Relaxed structures: Fm-3m Pd(100) on P-4m2 CdZnTe2(001) [zincblende (100)]

5 cells of Pd(100) on 2 of CdZnTe2(001), with [031] along [110]; the film is strained by +1.7% and +1.7% in the plane and −2.6% along its normal. The learned potential PET-MAD placed the film on the substrate, for up to three pairs of terminations. DFT then relaxed up to 6 Å on each side of the interface, with the rest of the substrate held and the rest of the film rigid, and the same atoms of each slab alone.

The interface (Cd8Pd30Te16Zn8), relaxed in r2SCAN+rVV10:
62
Lattice="4.4305 4.4305 0 -4.4305 4.4305 0 0 0 48" pbc="T T F"
Zn 2.218 2.222 7.039
Te -2.206 4.206 7.04
Te 2.222 4.668 7.044
Cd -4.42 4.427 8.822
Cd 0.008 4.429 8.825
Te 0.008 2.212 10.566
Te -0.007 6.645 10.567
Zn -2.215 2.215 12.017
Zn 2.215 2.215 12.017
Te -2.215 4.431 13.479
Te 2.215 4.431 13.479
Cd 0 0 15.207
Cd 0 4.431 15.207
Te 0 2.215 16.934
Te 0 6.646 16.934
Zn -2.215 2.215 18.397
Zn 2.215 2.215 18.397
Te -2.215 4.431 19.86
Te 2.215 4.431 19.86
Cd 0 0 21.587
Cd 0 4.431 21.587
Te 0 2.215 23.315
Te 0 6.646 23.315
Zn -2.215 2.215 24.778
Zn 2.215 2.215 24.778
Te 2.075 4.438 26.219
Te -2.01 4.427 26.26
Cd 0.048 8.635 27.591
Cd 0.061 4.628 28.355
Te -0.117 2.011 29.331
Te -1.052 7.058 29.808
Zn 1.711 6.157 29.983
Pd 1.528 1.681 31.434
Pd -0.183 5.156 31.356
Pd 0.724 7.943 31.514
Pd -1.099 2.635 31.632
Pd 2.483 4.37 31.581
Pd -1.097 6.962 33.43
Pd -0.163 0.825 33.473
Pd 0.685 3.511 33.465
Pd -1.99 4.366 33.456
Pd 1.55 6.118 33.457
Pd 2.469 4.358 35.346
Pd 1.573 1.711 35.359
Pd -1.091 2.591 35.35
Pd -0.206 5.247 35.368
Pd 0.678 7.898 35.351
Pd -0.202 0.817 37.23
Pd 0.684 3.475 37.23
Pd -1.974 4.361 37.23
Pd 1.57 6.133 37.23
Pd -1.088 7.019 37.23
Pd 1.571 1.703 39.106
Pd -1.088 2.589 39.106
Pd 2.457 4.361 39.106
Pd -0.201 5.247 39.106
Pd 0.685 7.906 39.106
Pd -0.2 0.817 40.973
Pd 0.686 3.475 40.973
Pd -1.972 4.361 40.973
Pd 1.572 6.133 40.973
Pd -1.086 7.019 40.973

The strained slab of Fm-3m Pd(100) alone (Pd30), relaxed in r2SCAN+rVV10:
30
Lattice="4.4305 4.4305 0 -4.4305 4.4305 0 0 0 22.4" pbc="T T F"
Pd 1.577 1.695 6.517
Pd -1.08 2.581 6.519
Pd 2.463 4.355 6.52
Pd -0.194 5.239 6.519
Pd 0.69 7.899 6.518
Pd -0.197 0.81 8.387
Pd 0.69 3.467 8.385
Pd -1.97 4.353 8.386
Pd 1.574 6.127 8.386
Pd -1.084 7.011 8.385
Pd 1.573 1.694 10.262
Pd -1.086 2.58 10.262
Pd 2.458 4.353 10.262
Pd -0.2 5.238 10.262
Pd 0.686 7.897 10.263
Pd -0.2 0.807 12.14
Pd 0.686 3.465 12.14
Pd -1.973 4.351 12.14
Pd 1.572 6.123 12.14
Pd -1.087 7.01 12.14
Pd 1.572 1.693 14.016
Pd -1.086 2.579 14.016
Pd 2.458 4.352 14.016
Pd -0.2 5.238 14.016
Pd 0.686 7.896 14.016
Pd -0.198 0.807 15.883
Pd 0.688 3.465 15.883
Pd -1.971 4.351 15.883
Pd 1.574 6.123 15.883
Pd -1.085 7.01 15.883
